Relaxed structures from a DFT study of these cases:
- dichlorobis(cyclopentadienyl)hafnium adsorbed on a full inhibitor layer of acetic acid (bound by AcOH + OH* → C2H3O2* + H2O; 6.7 per nm²) on amorphous HfO2 with 6.7 OH per nm²
- the reaction [C2H3O2]* + HfCp2Cl2 → Cl* + [C2H3O2]Hf(C5H5)2Cl* (HfCp2Cl2 = dichlorobis(cyclopentadienyl)hafnium) at a full inhibitor layer of acetic acid (bound by AcOH + OH* → C2H3O2* + H2O; 6.7 per nm²) on amorphous HfO2 with 6.7 OH per nm²
- dichlorobis(cyclopentadienyl)hafnium adsorbed on a full inhibitor layer of acetic acid (bound by AcOH + OH* → C2H3O2* + H2O; 6.7 per nm²), less one molecule per cell, on amorphous HfO2 with 6.7 OH per nm²
- the reaction [C2H3O2]* + HfCp2Cl2 → Cl* + [C2H3O2]Hf(C5H5)2Cl* (HfCp2Cl2 = dichlorobis(cyclopentadienyl)hafnium) at a full inhibitor layer of acetic acid (bound by AcOH + OH* → C2H3O2* + H2O; 6.7 per nm²), less one molecule per cell, on amorphous HfO2 with 6.7 OH per nm²
- the reaction O-H* + HfCp2Cl2 → O-Hf(C5H5)Cl2* + CpH (HfCp2Cl2 = dichlorobis(cyclopentadienyl)hafnium) at a full inhibitor layer of acetic acid (bound by AcOH + OH* → C2H3O2* + H2O; 6.7 per nm²), less one molecule per cell, on amorphous HfO2 with 6.7 OH per nm²
- the reaction O-H* + HfCp2Cl2 → O-Hf(C5H5)2Cl* + HCl (HfCp2Cl2 = dichlorobis(cyclopentadienyl)hafnium) at a full inhibitor layer of acetic acid (bound by AcOH + OH* → C2H3O2* + H2O; 6.7 per nm²), less one molecule per cell, on amorphous HfO2 with 6.7 OH per nm²

They can include metastable forms and reference structures, such as a clean host or a free molecule. Learned potentials proposed many of the starting structures, and made any amorphous part.

A slab (C26Cl2H40Hf29O71), relaxed in r2SCAN+rVV10 with the first 49 atoms held:
168
Lattice="11.0452 0 0 -0.3012 10.8186 0 0 0 32.5" pbc="T T F"
H 3.936 6.808 6
O 4.147 7.473 6.655
H 0.503 1.544 7.021
H 2.618 3.776 7.005
O 1.034 0.885 7.479
O 1.971 3.436 7.627
H 6.892 8.544 7.691
O 1.544 9.102 7.869
O 9.528 8.735 8.066
Hf 3.057 7.979 8.209
H 4.377 10.627 8.22
O 2.018 6.307 8.3
O 4.565 9.685 8.312
O 6.901 8.257 8.61
Hf -0.088 9.996 8.559
O 10.165 4.413 8.75
Hf 2.333 1.742 8.914
O 4.261 1.958 8.916
Hf 1.026 4.792 8.981
H 6.879 6.044 8.958
O 9.872 0.572 9.287
O 6.962 5.309 9.578
O 7.571 2.533 9.751
Hf 8.725 8.243 9.782
O 1.72 0.124 9.932
Hf 5.617 9.168 10.042
O 1.548 3.061 10.13
Hf 8.717 4.309 10.109
O 3.958 7.954 10.117
Hf 5.618 2.347 10.356
O 9.403 6.454 10.389
O 10.53 9.066 10.431
O 5.564 0.263 10.567
Hf 8.797 1.012 10.78
O 7.66 9.826 10.836
O 0.983 5.385 10.872
O 5.046 4.194 10.951
O 6.887 7.56 10.973
O 9.74 2.813 11.216
Hf 6.206 5.764 11.69
O 1.466 8.172 11.661
Hf 0.733 10.249 11.7
Hf -0.152 6.857 11.828
Hf 0.517 3.438 11.92
O 7.726 4.499 11.956
O 4.279 2.079 12.061
O 6.846 1.814 12.203
Hf 3.387 7.977 12.179
O 5.192 9.052 12.168
O 9.967 0.152 12.207
O 0.992 1.481 12.326
O 4.176 6.109 12.338
O 10.295 5.024 12.572
O 2.813 10.177 12.564
Hf 5.175 0.301 12.676
Hf 4.028 3.998 12.697
O 9.399 8.083 12.786
Hf 7.4 8.677 12.773
O 2.135 3.862 13.295
O 6.773 6.817 13.454
O 6.671 10.447 13.513
Hf 7.379 3.125 13.659
O 0.415 9.861 13.696
O 5.631 4.1 13.752
Hf 10.676 1.021 13.915
O 0.44 6.829 13.901
O 10.903 3.082 14.154
O 3.035 8.139 14.222
O 8.747 1.683 14.252
Hf 10.256 5.096 14.538
O 4.289 0.47 14.564
Hf 2.223 10.068 14.653
O 8.259 4.65 14.78
Hf 10.153 8.59 14.9
O 7.934 8.714 14.862
O 1.481 1.111 15.036
Hf 7.89 0.078 15.239
Hf 1.725 3.101 15.185
O 6.51 1.814 15.315
O 9.602 10.539 15.284
O 3.546 5.591 15.378
Hf 7.428 6.645 15.381
O 9.44 6.726 15.403
Hf 1.921 6.828 15.357
O 0.905 4.954 15.662
O 1.052 8.635 15.816
O 3.621 2.95 15.984
O 5.643 7.776 15.995
O 5.737 9.997 16.158
Hf 4.884 1.344 16.318
O 6.242 5.19 16.595
C 5.473 8.837 16.64
O 2.994 10.536 16.708
H 8.331 3.082 16.815
Hf 3.946 4.816 17.089
O 9.667 8.671 17.102
O 0.881 2.761 17.163
O 8.142 0.441 17.348
C 6.565 4.141 17.258
O 2.466 6.611 17.448
O 7.876 7.343 17.383
H 0.67 0.117 17.522
O 5.581 3.394 17.579
C 7.965 3.774 17.576
H 8.594 4.663 17.604
C 2.749 0.277 17.755
C 8.852 8.048 17.815
O 0.325 6.531 18.047
C 4.979 8.732 18.045
O 6.112 0.938 18.134
H 4.112 8.074 18.085
C 1.272 3.361 18.192
O 2.355 4.034 18.237
H 1.089 9.523 18.221
C 1.131 10.612 18.238
C 7.337 0.688 18.289
O 3.383 1.221 18.262
C 1.49 6.655 18.364
H 7.979 3.293 18.55
H 4.772 9.696 18.494
H 5.778 8.227 18.597
O 4.622 5.688 18.848
H 1.206 0.207 19.22
H 10.542 2.798 19.223
C 8.981 8.12 19.311
C 0.449 3.279 19.433
O 6.671 5.168 19.571
H 9.782 8.795 19.605
H 8.968 0.572 19.679
C 7.886 0.681 19.687
C 5.583 5.704 19.734
H 9.185 7.114 19.68
H 0.288 4.282 19.829
C 1.935 6.86 19.78
H 2.698 7.634 19.845
H 8.033 8.434 19.751
H 2.403 5.938 20.132
H 5.046 0.592 20.19
H 7.598 1.599 20.201
H 0.982 2.693 20.185
H 3.508 2.983 20.161
H 7.14 10.669 20.24
H 1.077 7.108 20.403
H 2.511 9.99 20.489
H 4.943 7.476 20.772
C 5.261 6.456 21.002
C 4.769 0.035 21.073
C 3.715 3.158 21.208
C 3.293 10.093 21.224
H 5.878 2.682 21.354
H 4.427 5.968 21.513
H 6.127 6.474 21.659
C 4.968 2.988 21.843
H 1.752 3.822 22.036
Cl 1.106 0.945 22.19
C 2.798 3.613 22.192
C 5.19 10.775 22.299
H 6.436 0.431 22.515
C 3.277 9.546 22.531
Hf 3.434 1.242 22.767
H 2.484 8.954 22.962
C 4.814 3.279 23.215
C 4.459 9.951 23.183
C 3.468 3.679 23.426
H 5.578 3.211 23.975
H 4.729 9.723 24.201
H 3.029 3.939 24.375
Cl 3.231 1.03 25.139

A slab (C26Cl2H40Hf29O71), relaxed in r2SCAN+rVV10 with the first 49 atoms held:
168
Lattice="11.0452 0 0 -0.3012 10.8186 0 0 0 32.5" pbc="T T F"
H 3.936 6.808 6
O 4.147 7.473 6.655
H 0.503 1.544 7.021
H 2.618 3.776 7.005
O 1.034 0.885 7.479
O 1.971 3.436 7.627
H 6.892 8.544 7.691
O 1.544 9.102 7.869
O 9.528 8.735 8.066
Hf 3.057 7.979 8.209
H 4.377 10.627 8.22
O 2.018 6.307 8.3
O 4.565 9.685 8.312
O 6.901 8.257 8.61
Hf -0.088 9.996 8.559
O 10.165 4.413 8.75
Hf 2.333 1.742 8.914
O 4.261 1.958 8.916
Hf 1.026 4.792 8.981
H 6.879 6.044 8.958
O 9.872 0.572 9.287
O 6.962 5.309 9.578
O 7.571 2.533 9.751
Hf 8.725 8.243 9.782
O 1.72 0.124 9.932
Hf 5.617 9.168 10.042
O 1.548 3.061 10.13
Hf 8.717 4.309 10.109
O 3.958 7.954 10.117
Hf 5.618 2.347 10.356
O 9.403 6.454 10.389
O 10.53 9.066 10.431
O 5.564 0.263 10.567
Hf 8.797 1.012 10.78
O 7.66 9.826 10.836
O 0.983 5.385 10.872
O 5.046 4.194 10.951
O 6.887 7.56 10.973
O 9.74 2.813 11.216
Hf 6.206 5.764 11.69
O 1.466 8.172 11.661
Hf 0.733 10.249 11.7
Hf -0.152 6.857 11.828
Hf 0.517 3.438 11.92
O 7.726 4.499 11.956
O 4.279 2.079 12.061
O 6.846 1.814 12.203
Hf 3.387 7.977 12.179
O 5.192 9.052 12.168
O 9.964 0.153 12.21
O 0.99 1.481 12.329
O 4.175 6.108 12.34
O 10.296 5.023 12.57
O 2.811 10.176 12.562
Hf 5.177 0.301 12.677
Hf 4.026 3.998 12.699
O 9.401 8.083 12.787
Hf 7.401 8.679 12.772
O 2.133 3.857 13.303
O 6.774 6.818 13.45
O 6.673 10.448 13.514
Hf 7.379 3.123 13.658
O 0.413 9.863 13.697
O 5.63 4.098 13.752
Hf 10.673 1.022 13.918
O 0.444 6.826 13.9
O 10.901 3.083 14.158
O 3.034 8.139 14.223
O 8.745 1.684 14.259
Hf 10.257 5.098 14.535
O 4.282 0.471 14.559
Hf 2.222 10.067 14.652
O 8.261 4.654 14.769
Hf 10.152 8.592 14.901
O 7.937 8.715 14.861
O 1.477 1.112 15.046
Hf 7.887 0.075 15.246
Hf 1.718 3.102 15.193
O 6.507 1.809 15.312
O 9.602 10.541 15.292
O 3.542 5.588 15.373
Hf 7.43 6.643 15.376
O 9.445 6.726 15.405
Hf 1.922 6.831 15.36
O 0.9 4.958 15.672
O 1.05 8.637 15.816
O 3.616 2.953 15.983
O 5.647 7.766 15.979
O 5.733 9.985 16.143
Hf 4.878 1.339 16.313
O 6.243 5.18 16.572
C 5.478 8.824 16.629
O 2.999 10.522 16.708
H 8.329 3.06 16.768
Hf 3.954 4.808 17.079
O 9.664 8.672 17.105
O 0.858 2.774 17.183
C 6.573 4.131 17.233
O 8.12 0.422 17.37
O 2.501 6.636 17.448
O 7.877 7.337 17.378
H 0.667 0.08 17.5
C 7.976 3.756 17.53
H 8.606 4.644 17.545
O 5.592 3.385 17.564
C 2.747 0.283 17.74
C 8.848 8.045 17.814
C 4.992 8.717 18.035
O 6.078 0.92 18.12
O 0.364 6.584 18.059
H 4.126 8.06 18.073
O 3.362 1.247 18.225
C 1.229 3.437 18.18
O 2.328 4.074 18.229
C 1.132 10.618 18.231
C 7.298 0.664 18.3
H 1.104 9.529 18.269
C 1.532 6.71 18.366
H 8.002 3.278 18.505
H 4.784 9.677 18.489
H 5.788 8.208 18.588
O 4.639 5.63 18.856
H 1.2 0.255 19.191
H 10.673 4.352 19.162
C 8.966 8.122 19.31
C 0.312 3.521 19.36
H 10.769 2.609 19.454
O 6.733 5.179 19.492
H 9.813 8.737 19.605
C 7.807 0.666 19.712
C 5.608 5.596 19.733
H 9.08 7.109 19.699
H 8.041 8.521 19.732
H 8.841 0.333 19.752
C 1.986 6.956 19.773
H 2.655 7.819 19.824
H 7.726 1.68 20.112
H 5.232 1.815 20.114
H 2.572 6.098 20.104
H 7.169 0.033 20.332
H 2.71 2.524 20.291
H 0.854 3.753 20.275
H 1.121 7.103 20.418
C 4.783 2.257 20.99
H 4.845 7.139 21.012
H 1.355 9.762 21.028
C 3.422 2.621 21.092
C 5.239 6.125 21.094
Cl 4.422 9.939 21.223
H 4.451 5.499 21.52
H 0.78 1.408 21.634
H 6.105 6.113 21.752
C 1.349 10.214 22.008
C 5.397 2.515 22.232
C 1.206 0.694 22.323
C 3.204 3.15 22.393
H 6.419 2.296 22.499
Hf 3.675 0.731 22.673
H 2.273 3.537 22.777
C 4.424 3.076 23.099
C 1.838 9.615 23.195
H 2.292 8.639 23.268
C 1.426 0.905 23.713
H 4.586 3.364 24.126
C 1.677 10.538 24.247
H 1.182 1.796 24.27
Cl 5.017 0.321 24.616
H 1.981 10.389 25.269

A slab (C26Cl2H40Hf29O71), relaxed in r2SCAN+rVV10 with the first 49 atoms held:
168
Lattice="11.0452 0 0 -0.3012 10.8186 0 0 0 32.5" pbc="T T F"
H 3.936 6.808 6
O 4.147 7.473 6.655
H 0.503 1.544 7.021
H 2.618 3.776 7.005
O 1.034 0.885 7.479
O 1.971 3.436 7.627
H 6.892 8.544 7.691
O 1.544 9.102 7.869
O 9.528 8.735 8.066
Hf 3.057 7.979 8.209
H 4.377 10.627 8.22
O 2.018 6.307 8.3
O 4.565 9.685 8.312
O 6.901 8.257 8.61
Hf -0.088 9.996 8.559
O 10.165 4.413 8.75
Hf 2.333 1.742 8.914
O 4.261 1.958 8.916
Hf 1.026 4.792 8.981
H 6.879 6.044 8.958
O 9.872 0.572 9.287
O 6.962 5.309 9.578
O 7.571 2.533 9.751
Hf 8.725 8.243 9.782
O 1.72 0.124 9.932
Hf 5.617 9.168 10.042
O 1.548 3.061 10.13
Hf 8.717 4.309 10.109
O 3.958 7.954 10.117
Hf 5.618 2.347 10.356
O 9.403 6.454 10.389
O 10.53 9.066 10.431
O 5.564 0.263 10.567
Hf 8.797 1.012 10.78
O 7.66 9.826 10.836
O 0.983 5.385 10.872
O 5.046 4.194 10.951
O 6.887 7.56 10.973
O 9.74 2.813 11.216
Hf 6.206 5.764 11.69
O 1.466 8.172 11.661
Hf 0.733 10.249 11.7
Hf -0.152 6.857 11.828
Hf 0.517 3.438 11.92
O 7.726 4.499 11.956
O 4.279 2.079 12.061
O 6.846 1.814 12.203
Hf 3.387 7.977 12.179
O 5.192 9.052 12.168
O 9.969 0.152 12.205
O 0.992 1.481 12.327
O 4.175 6.109 12.339
O 10.296 5.024 12.573
O 2.813 10.179 12.563
Hf 5.173 0.301 12.677
Hf 4.028 3.999 12.699
O 9.4 8.083 12.787
Hf 7.399 8.677 12.772
O 2.134 3.86 13.298
O 6.772 6.816 13.454
O 6.67 10.447 13.512
Hf 7.378 3.123 13.66
O 0.416 9.86 13.696
O 5.63 4.099 13.754
Hf 10.676 1.022 13.915
O 0.44 6.829 13.901
O 10.902 3.081 14.155
O 3.035 8.141 14.221
O 8.747 1.683 14.251
Hf 10.257 5.096 14.538
O 4.288 0.471 14.564
Hf 2.223 10.069 14.654
O 8.26 4.65 14.779
Hf 10.153 8.59 14.899
O 7.934 8.713 14.862
O 1.479 1.11 15.039
Hf 7.891 0.077 15.237
Hf 1.723 3.1 15.188
O 6.51 1.816 15.312
O 9.602 10.538 15.281
O 3.548 5.595 15.372
Hf 7.429 6.645 15.38
O 9.442 6.726 15.405
Hf 1.922 6.83 15.355
O 0.907 4.955 15.662
O 1.053 8.636 15.815
O 3.62 2.953 15.979
O 5.642 7.778 15.996
O 5.738 9.999 16.159
Hf 4.884 1.348 16.317
O 6.246 5.191 16.595
C 5.474 8.839 16.64
O 2.997 10.536 16.709
H 8.33 3.08 16.809
Hf 3.949 4.822 17.082
O 9.665 8.672 17.102
O 0.88 2.765 17.171
O 8.145 0.446 17.343
C 6.566 4.139 17.256
O 2.473 6.615 17.444
O 7.876 7.342 17.386
H 0.675 0.126 17.556
O 5.581 3.393 17.572
C 7.964 3.769 17.574
H 8.594 4.658 17.606
C 2.756 0.276 17.759
C 8.849 8.051 17.816
O 0.333 6.534 18.048
C 4.979 8.735 18.045
O 6.116 0.942 18.132
H 4.112 8.078 18.084
C 1.273 3.374 18.194
O 2.36 4.042 18.23
H 1.101 9.514 18.214
C 7.342 0.697 18.285
O 3.388 1.225 18.26
C 1.147 10.603 18.254
C 1.498 6.661 18.361
H 7.977 3.284 18.545
H 4.774 9.7 18.495
H 5.778 8.229 18.596
O 4.627 5.694 18.842
H 1.238 0.178 19.248
H 10.498 2.951 19.21
C 8.981 8.126 19.312
C 0.455 3.303 19.438
O 6.673 5.162 19.565
H 9.732 8.856 19.605
H 8.983 0.649 19.665
C 7.897 0.697 19.681
C 5.591 5.712 19.724
H 9.27 7.135 19.668
C 1.947 6.874 19.775
H 2.709 7.65 19.832
H 8.016 8.358 19.764
H 0.418 4.281 19.918
H 0.922 2.598 20.132
H 2.419 5.955 20.131
H 5.053 0.601 20.175
H 7.558 1.586 20.215
H 3.406 3.018 20.165
H 7.205 10.648 20.218
H 1.091 7.125 20.4
H 2.566 9.938 20.541
H 4.949 7.492 20.748
C 5.277 6.478 20.986
C 4.804 0.058 21.076
C 3.647 3.19 21.205
H 5.821 2.755 21.263
C 3.356 10.081 21.261
H 4.453 5.989 21.511
H 6.15 6.51 21.635
C 4.924 3.037 21.791
H 1.702 3.808 22.11
Cl 1.138 0.908 22.16
C 2.757 3.623 22.226
C 5.547 0.029 22.292
H 6.48 0.537 22.483
C 3.375 9.566 22.581
Hf 3.454 1.26 22.761
H 2.606 8.962 23.039
C 4.816 3.316 23.171
C 4.554 10.023 23.206
C 3.473 3.696 23.433
H 5.61 3.26 23.9
H 4.845 9.828 24.225
H 3.066 3.942 24.4
Cl 3.219 1.05 25.13

A slab (C16H30Hf28O71), relaxed in r2SCAN+rVV10 with the first 49 atoms held:
145
Lattice="11.0452 0 0 -0.3012 10.8186 0 0 0 30" pbc="T T F"
H 3.936 6.808 6
O 4.147 7.473 6.655
H 0.503 1.544 7.021
H 2.618 3.776 7.005
O 1.034 0.885 7.479
O 1.971 3.436 7.627
H 6.892 8.544 7.691
O 1.544 9.102 7.87
O 9.528 8.735 8.066
Hf 3.057 7.979 8.209
H 4.377 10.627 8.22
O 2.018 6.307 8.3
O 4.565 9.685 8.312
O 6.901 8.257 8.61
Hf -0.088 9.996 8.559
O 10.165 4.413 8.75
Hf 2.333 1.742 8.914
O 4.261 1.958 8.916
Hf 1.026 4.792 8.981
H 6.879 6.044 8.958
O 9.872 0.572 9.287
O 6.962 5.309 9.578
O 7.571 2.533 9.751
Hf 8.725 8.243 9.782
O 1.72 0.124 9.932
Hf 5.617 9.168 10.042
O 1.548 3.061 10.13
Hf 8.717 4.309 10.109
O 3.958 7.954 10.117
Hf 5.618 2.347 10.356
O 9.403 6.454 10.389
O 10.53 9.066 10.431
O 5.564 0.263 10.567
Hf 8.797 1.012 10.78
O 7.66 9.826 10.836
O 0.983 5.385 10.872
O 5.046 4.194 10.951
O 6.887 7.56 10.973
O 9.74 2.813 11.216
Hf 6.206 5.764 11.69
O 1.466 8.172 11.661
Hf 0.733 10.249 11.7
Hf -0.152 6.857 11.828
Hf 0.517 3.438 11.92
O 7.726 4.499 11.956
O 4.279 2.079 12.061
O 6.846 1.814 12.203
Hf 3.387 7.977 12.179
O 5.192 9.052 12.168
O 9.97 0.175 12.21
O 1.009 1.491 12.332
O 4.17 6.107 12.363
O 10.293 5.04 12.561
O 2.811 10.162 12.55
Hf 5.196 0.3 12.669
Hf 4.026 3.973 12.698
O 9.4 8.097 12.777
Hf 7.397 8.68 12.769
O 2.149 3.907 13.367
O 6.798 6.811 13.434
O 6.687 10.453 13.505
Hf 7.378 3.128 13.654
O 5.638 4.146 13.731
O 0.399 9.899 13.681
Hf 10.683 1.046 13.925
O 0.419 6.869 13.921
O 10.925 3.114 14.108
O 8.758 1.701 14.252
O 2.986 8.119 14.252
O 4.286 0.466 14.521
Hf 10.259 5.113 14.524
Hf 2.213 10.087 14.626
O 8.268 4.658 14.75
O 7.949 8.724 14.849
Hf 10.113 8.607 14.861
O 1.491 1.138 15.075
Hf 7.893 0.085 15.244
O 6.52 1.806 15.273
Hf 1.692 3.126 15.254
O 9.602 10.557 15.296
Hf 7.422 6.611 15.364
O 9.442 6.729 15.435
Hf 1.823 6.93 15.489
O 0.889 5.027 15.678
O 3.718 3.016 15.807
O 5.657 7.767 15.815
O 0.991 8.75 15.787
O 3.461 5.903 16.113
O 5.734 9.969 16.107
Hf 4.867 1.369 16.248
C 5.429 8.789 16.497
O 6.285 5.141 16.57
H 8.371 3.015 16.726
O 3.013 10.538 16.665
O 0.006 2.729 16.903
O 9.623 8.66 17.14
C 6.599 4.078 17.18
O 8.085 0.427 17.381
Hf 3.83 4.596 17.395
O 7.788 7.368 17.36
O 5.628 3.319 17.539
O 1.987 3.366 17.488
C 8 3.7 17.488
H 8.631 4.587 17.507
O 1.38 7.058 17.64
H 0.703 0.039 17.652
C 2.793 0.263 17.731
H 3.813 8.133 17.722
C 0.779 3.047 17.824
C 8.727 8.111 17.81
C 4.795 8.594 17.84
O 6.004 0.853 18.074
O 3.39 1.248 18.195
H 1.22 9.439 18.208
C 7.226 0.666 18.282
C 1.232 10.526 18.288
H 5.413 7.861 18.359
H 4.716 9.518 18.405
H 8.033 3.215 18.457
C 1.57 6.383 18.685
O 2.384 5.429 18.794
O 4.874 5.514 18.911
H 1.383 0.06 19.307
C 0.37 3.052 19.254
C 8.672 8.334 19.3
H 10.651 2.295 19.416
H -0.068 4.026 19.483
H 7.76 8.89 19.525
C 7.69 0.769 19.709
H 10.754 6.558 19.689
H 9.534 8.894 19.654
H 8.744 0.525 19.805
O 6.877 4.992 19.76
C 5.816 5.594 19.809
H 8.582 7.374 19.811
H 1.23 2.903 19.903
C 0.762 6.751 19.897
H 7.5 1.787 20.058
H 0.852 7.821 20.083
H 7.089 0.111 20.338
H 5.56 7.566 20.583
H 1.077 6.185 20.77
C 5.488 6.538 20.945
H 4.46 6.387 21.275
H 6.185 6.403 21.769

A slab (C26Cl2H40Hf29O71), relaxed in r2SCAN+rVV10 with the first 49 atoms held:
168
Lattice="11.0452 0 0 -0.3012 10.8186 0 0 0 32.5" pbc="T T F"
H 3.936 6.808 6
O 4.147 7.473 6.655
H 0.503 1.544 7.021
H 2.618 3.776 7.005
O 1.034 0.885 7.479
O 1.971 3.436 7.627
H 6.892 8.544 7.691
O 1.544 9.102 7.869
O 9.528 8.735 8.066
Hf 3.057 7.979 8.209
H 4.377 10.627 8.22
O 2.018 6.307 8.3
O 4.565 9.685 8.312
O 6.901 8.257 8.61
Hf -0.088 9.996 8.559
O 10.165 4.413 8.75
Hf 2.333 1.742 8.914
O 4.261 1.958 8.916
Hf 1.026 4.792 8.981
H 6.879 6.044 8.958
O 9.872 0.572 9.287
O 6.962 5.309 9.578
O 7.571 2.533 9.751
Hf 8.725 8.243 9.782
O 1.72 0.124 9.932
Hf 5.617 9.168 10.042
O 1.548 3.061 10.13
Hf 8.717 4.309 10.109
O 3.958 7.954 10.117
Hf 5.618 2.347 10.356
O 9.403 6.454 10.389
O 10.53 9.066 10.431
O 5.564 0.263 10.567
Hf 8.797 1.012 10.78
O 7.66 9.826 10.836
O 0.983 5.385 10.872
O 5.046 4.194 10.951
O 6.887 7.56 10.973
O 9.74 2.813 11.216
Hf 6.206 5.764 11.69
O 1.466 8.172 11.661
Hf 0.733 10.249 11.7
Hf -0.152 6.857 11.828
Hf 0.517 3.438 11.92
O 7.726 4.499 11.956
O 4.279 2.079 12.061
O 6.846 1.814 12.203
Hf 3.387 7.977 12.179
O 5.192 9.052 12.168
O 9.977 0.162 12.222
O 1.011 1.473 12.31
O 4.166 6.107 12.351
O 10.267 5.034 12.515
O 2.817 10.165 12.617
Hf 5.164 0.295 12.697
Hf 4.01 3.996 12.689
Hf 7.398 8.705 12.749
O 9.406 8.087 12.786
O 2.129 3.897 13.332
O 6.772 6.845 13.417
O 6.664 10.46 13.513
Hf 7.356 3.118 13.653
O 5.608 4.114 13.739
O 0.436 9.853 13.704
Hf 10.728 1.067 13.931
O 0.436 6.829 13.888
O 10.939 3.13 14.075
O 3.02 8.045 14.239
O 8.775 1.715 14.251
Hf 10.169 5.091 14.478
O 4.305 0.312 14.667
O 8.206 4.677 14.736
Hf 2.201 10.077 14.693
O 7.964 8.761 14.825
Hf 10.141 8.587 14.852
O 1.53 1.15 15.023
Hf 7.937 0.102 15.216
O 6.493 1.811 15.231
Hf 1.727 3.245 15.283
Hf 7.409 6.688 15.329
O 9.645 10.55 15.273
Hf 1.903 6.746 15.357
O 9.424 6.74 15.42
O 0.674 5.057 15.721
O 3.177 5.067 15.652
O 5.6 7.88 15.781
O 1.055 8.579 15.847
O 3.52 2.635 16.171
O 5.834 10.044 16.236
Hf 4.958 1.311 16.337
O 6.268 5.356 16.47
C 5.487 8.847 16.559
O 10.844 2.716 16.777
H 8.295 3.096 16.916
C 6.531 4.282 17.056
O 9.606 8.711 17.104
O 2.976 10.66 17.126
H 0.807 0.66 17.245
O 8.2 0.577 17.312
O 5.564 3.493 17.31
O 7.752 7.469 17.324
H 8.56 4.776 17.431
O 1.638 3.56 17.526
C 7.896 3.918 17.511
O 2.392 6.534 17.508
H 0.431 9.772 17.48
Hf 3.603 4.465 17.556
C 0.4 3.259 17.719
C 8.687 8.197 17.779
H 3.999 8.13 17.913
C 4.97 8.623 17.938
C 0.759 10.699 17.962
H 10.819 6.726 18.061
C 2.219 10.605 18.149
O 6.182 1.036 18.154
C 7.427 0.857 18.268
H 5.661 7.912 18.397
H 4.911 9.549 18.497
H 7.824 3.619 18.554
C 1.735 6.277 18.606
O 4.773 5.619 18.739
H 0.616 8.082 18.763
H 10.267 4.551 18.878
C 0.47 7.008 18.857
H 0.22 10.811 18.896
C 10.796 3.606 19.014
H 10.053 2.857 19.272
O 2.158 5.368 19.326
C 8.631 8.43 19.265
O 2.702 10.406 19.318
Cl 3.738 2.654 19.388
H 7.695 8.939 19.502
C 8.046 1.002 19.632
H 9.129 0.964 19.553
H 9.474 9.023 19.608
H 0.487 3.75 19.799
O 6.741 5.527 19.779
C 5.522 5.597 19.815
H 0.064 6.757 19.832
H 8.588 7.467 19.777
H 5.469 0.582 20.111
H 1.069 1.665 20.051
H 7.716 1.934 20.094
H 7.71 0.195 20.283
H 5.128 8.742 20.601
C 1.113 1.26 21.046
H 10.551 10.269 20.977
C 5.288 0.103 21.061
C 4.759 5.691 21.112
H 4.052 6.522 21.081
H 4.153 4.787 21.212
C 4.94 9.53 21.313
Hf 2.615 10.422 21.399
C 0.468 0.101 21.527
Cl 1.874 8.149 21.593
H 2.553 2.65 21.99
H 5.444 5.787 21.952
C 1.932 1.774 22.076
C 4.912 0.775 22.244
H 4.848 1.846 22.358
C 4.545 9.344 22.658
C 0.58 10.719 22.867
H 4.386 8.393 23.141
C 1.775 0.935 23.208
C 4.336 10.611 23.234
H 0.286 9.896 23.499
H 2.253 1.067 24.164
H 4.038 10.797 24.254
